Relaxed crystal structures

NiMn2F6 (R3), relaxed in r2SCAN+U:
{"group": "R3", "cell": {"a": 5.453, "c": 13.915}, "sites": [["Ni", "3a", 0, 0, 0], ["Mn", "3a", 0, 0, 0.2072], ["Mn", "3a", 0, 0, 0.5002], ["F", "9b", 0.2552, 0.3009, 0.0947], ["F", "9b", 0.3654, 1.0091, 0.2564]]}

CuMn2F6 (P2), relaxed in r2SCAN+U:
{"group": "P2", "cell": {"a": 15.171, "b": 3.346, "c": 4.481, "beta": 101.73}, "sites": [["Mn", "1a", 0, 0, 0], ["Mn", "2e", 0.3267, 0.0909, 0.1908], ["Mn", "1c", 0.5, 0.5921, 0], ["Cu", "2e", 0.1626, 0.5448, 0.5959], ["F", "2e", 0.0945, 0.9624, 0.733], ["F", "2e", 0.0699, 0.4967, 0.2336], ["F", "2e", 0.2323, 0.1323, 0.4576], ["F", "2e", 0.2538, 0.5916, 0.9601], ["F", "2e", 0.4136, 0.0921, 0.8604], ["F", "2e", 0.4125, 0.5935, 0.3325]]}

CuMn2F6 (P2/c), relaxed in r2SCAN+U:
{"group": "P2/c", "cell": {"a": 4.708, "b": 8.861, "c": 5.648, "beta": 95.48}, "sites": [["Cu", "2e", 0, 0.0912, 0.25], ["Mn", "2f", 0.5, 0.4099, 0.25], ["Mn", "2f", 0.5, 0.7889, 0.25], ["F", "4g", 0.2336, 0.064, 0.9014], ["F", "4g", 0.2514, 0.2407, 0.4021], ["F", "4g", 0.3002, 0.4012, 0.9026]]}

CuMn2F6 (P21/c), relaxed in r2SCAN+U:
{"group": "P2_1/n", "cell": {"a": 4.758, "b": 4.79, "c": 9.848, "beta": 92.1}, "sites": [["Cu", "2a", 0, 0, 0], ["Mn", "4e", 0.0023, 1.0145, 0.3344], ["F", "4e", 0.2957, 0.287, 0.002], ["F", "4e", 0.1856, 0.8196, 0.1564], ["F", "4e", 0.8091, 0.2235, 0.1724]]}

CuMn2F6 (P-1), relaxed in r2SCAN+U:
{"group": "P-1", "cell": {"a": 14.356, "b": 3.315, "c": 4.753, "alpha": 87.66, "beta": 88.71, "gamma": 87.89}, "sites": [["Mn", "1a", 0, 0, 0], ["Mn", "2i", 0.3267, 0.0253, 0.0102], ["Mn", "1h", 0.5, 0.5, 0.5], ["Cu", "2i", 0.1633, 0.5142, 0.5058], ["F", "2i", 0.0989, 0.9491, 0.3081], ["F", "2i", 0.0669, 0.5042, 0.7971], ["F", "2i", 0.2278, 0.079, 0.7022], ["F", "2i", 0.261, 0.5252, 0.2191], ["F", "2i", 0.4319, 0.017, 0.3093], ["F", "2i", 0.3959, 0.5257, 0.8174]]}

CuMn2F6 (P2), relaxed in r2SCAN+U:
{"group": "P2", "cell": {"a": 4.636, "b": 8.894, "c": 5.383, "beta": 92.95}, "sites": [["Mn", "1a", 0, 0, 0], ["Mn", "1a", 0, 0.3447, 0], ["Mn", "1b", 0, 0.808, 0.5], ["Mn", "1d", 0.5, 0.4849, 0.5], ["Cu", "1d", 0.5, 0.1408, 0.5], ["Cu", "1c", 0.5, 0.6722, 0], ["F", "2e", 0.2463, 0.8243, 0.8476], ["F", "2e", 0.2486, 0.9867, 0.3501], ["F", "2e", 0.229, 0.168, 0.8422], ["F", "2e", 0.2724, 0.3048, 0.336], ["F", "2e", 0.268, 0.5081, 0.8435], ["F", "2e", 0.2506, 0.6523, 0.3357]]}

CuMnF4 (Pc), relaxed in r2SCAN+U:
{"group": "Pc", "cell": {"a": 5.216, "b": 4.817, "c": 5.831, "beta": 93.37}, "sites": [["Cu", "2a", 0.25, 0.7521, 0.163], ["Mn", "2a", 0.7444, 0.7467, 0.8421], ["F", "2a", 0.5661, 0.962, 0.1232], ["F", "2a", 0.9346, 0.5297, 0.1371], ["F", "2a", 0.0772, 0.0238, 0.4322], ["F", "2a", 0.4259, 0.5063, 0.3693]]}

CuMnF4 (P21/c), relaxed in r2SCAN+U:
{"group": "P2_1/c", "cell": {"a": 5.584, "b": 4.75, "c": 5.923, "beta": 110.27}, "sites": [["Cu", "2a", 0, 0, 0], ["Mn", "2d", 0.5, 0, 0.5], ["F", "4e", 0.1586, 0.2181, 0.3775], ["F", "4e", 0.333, 0.6846, 0.6503]]}
